Relaxed structures: Ag(111) on MoC(10−11) (tungsten carbide structure)

The metal film is strained to fit the substrate, and the learned potential PET-MAD placed it. DFT then relaxed the substrate's upper half and the film's two nearest planes, with the rest of the film rigid.

The substrate's slab alone (40 C and 40 Mo atoms), relaxed in r2SCAN+rVV10:
80
Lattice="-5.0894 2.7121 0 -6.9191 -13.5604 0 0 0 28.2916" pbc="T T F"
C -11.004 -10.462 5.5
C -6.959 -10.462 5.5
C -8.002 -7.75 5.5
C -3.957 -7.75 5.5
C -5 -5.038 5.5
C -6.044 -2.326 5.5
C -1.998 -2.326 5.5
C -3.042 0.386 5.5
Mo -7.793 -12.341 5.747
Mo -8.837 -9.629 5.747
Mo -9.88 -6.916 5.747
Mo -5.835 -6.916 5.747
Mo -6.878 -4.204 5.747
Mo -2.832 -4.204 5.747
Mo -3.876 -1.492 5.747
Mo -4.92 1.22 5.747
C -8.786 -11.166 7.317
C -9.83 -8.454 7.317
C -5.784 -8.454 7.317
C -6.828 -5.742 7.317
C -7.871 -3.03 7.317
C -3.826 -3.03 7.317
C -4.869 -0.317 7.317
C -0.824 -0.317 7.317
Mo -10.831 -10.396 7.6
Mo -6.785 -10.396 7.6
Mo -7.829 -7.683 7.6
Mo -8.872 -4.971 7.6
Mo -4.826 -4.971 7.6
Mo -5.87 -2.259 7.6
Mo -1.824 -2.259 7.6
Mo -2.868 0.453 7.6
C -6.726 -11.929 9.179
C -7.77 -9.217 9.179
C -8.813 -6.505 9.179
C -4.767 -6.505 9.179
C -5.811 -3.793 9.179
C -6.855 -1.081 9.179
C -2.809 -1.081 9.179
C -3.853 1.631 9.179
Mo -8.729 -11.143 9.493
Mo -9.773 -8.431 9.493
Mo -5.727 -8.431 9.493
Mo -6.771 -5.719 9.493
Mo -7.814 -3.007 9.493
Mo -3.769 -3.007 9.493
Mo -4.812 -0.295 9.493
Mo -0.767 -0.295 9.493
C -9.72 -9.968 11.087
C -5.675 -9.968 11.087
C -6.718 -7.256 11.087
C -7.762 -4.544 11.087
C -3.716 -4.544 11.087
C -4.76 -1.832 11.087
C -5.804 0.88 11.087
C -1.758 0.88 11.087
Mo -6.661 -11.905 11.363
Mo -7.705 -9.193 11.363
Mo -8.749 -6.481 11.363
Mo -4.703 -6.481 11.363
Mo -5.746 -3.768 11.363
Mo -6.79 -1.056 11.363
Mo -2.744 -1.056 11.363
Mo -3.788 1.656 11.363
C -11.697 -10.728 12.938
C -7.651 -10.728 12.938
C -8.695 -8.016 12.938
C -4.649 -8.016 12.938
C -5.692 -5.304 12.938
C -6.736 -2.592 12.938
C -2.69 -2.592 12.938
C -3.734 0.12 12.938
Mo -8.602 -12.653 13.158
Mo -9.646 -9.941 13.158
Mo -5.6 -9.941 13.158
Mo -6.644 -7.229 13.158
Mo -7.688 -4.516 13.158
Mo -3.642 -4.516 13.158
Mo -4.686 -1.804 13.158
Mo -5.729 0.908 13.158

The strained film alone (48 Ag atoms), relaxed in r2SCAN+rVV10:
48
Lattice="-5.0894 2.7121 0 -6.9191 -13.5604 0 0 0 28.2916" pbc="T T F"
Ag -8.508 -10.443 15.522
Ag -11.053 -9.087 15.522
Ag -6.082 -8.861 15.522
Ag -8.627 -7.505 15.522
Ag -6.201 -5.923 15.522
Ag -8.746 -4.567 15.522
Ag -3.776 -4.341 15.522
Ag -6.321 -2.985 15.522
Ag -3.895 -1.402 15.522
Ag -6.44 -0.046 15.522
Ag -1.47 0.18 15.522
Ag -4.014 1.536 15.522
Ag -7.643 -11.876 17.845
Ag -10.188 -10.52 17.845
Ag -7.762 -8.938 17.845
Ag -10.307 -7.582 17.845
Ag -5.337 -7.356 17.845
Ag -7.882 -6 17.845
Ag -5.456 -4.418 17.845
Ag -8.001 -3.062 17.845
Ag -3.031 -2.836 17.845
Ag -5.575 -1.48 17.845
Ag -3.15 0.102 17.845
Ag -5.694 1.458 17.845
Ag -9.317 -11.952 20.148
Ag -11.862 -10.596 20.148
Ag -6.891 -10.37 20.148
Ag -9.436 -9.014 20.148
Ag -7.011 -7.432 20.148
Ag -9.555 -6.076 20.148
Ag -4.585 -5.85 20.148
Ag -7.13 -4.494 20.148
Ag -4.704 -2.912 20.148
Ag -7.249 -1.556 20.148
Ag -2.279 -1.33 20.148
Ag -4.823 0.026 20.148
Ag -8.548 -10.445 22.501
Ag -11.093 -9.089 22.501
Ag -6.123 -8.863 22.501
Ag -8.667 -7.507 22.501
Ag -6.242 -5.925 22.501
Ag -8.787 -4.569 22.501
Ag -3.816 -4.343 22.501
Ag -6.361 -2.987 22.501
Ag -3.935 -1.405 22.501
Ag -6.48 -0.049 22.501
Ag -1.51 0.177 22.501
Ag -4.055 1.533 22.501
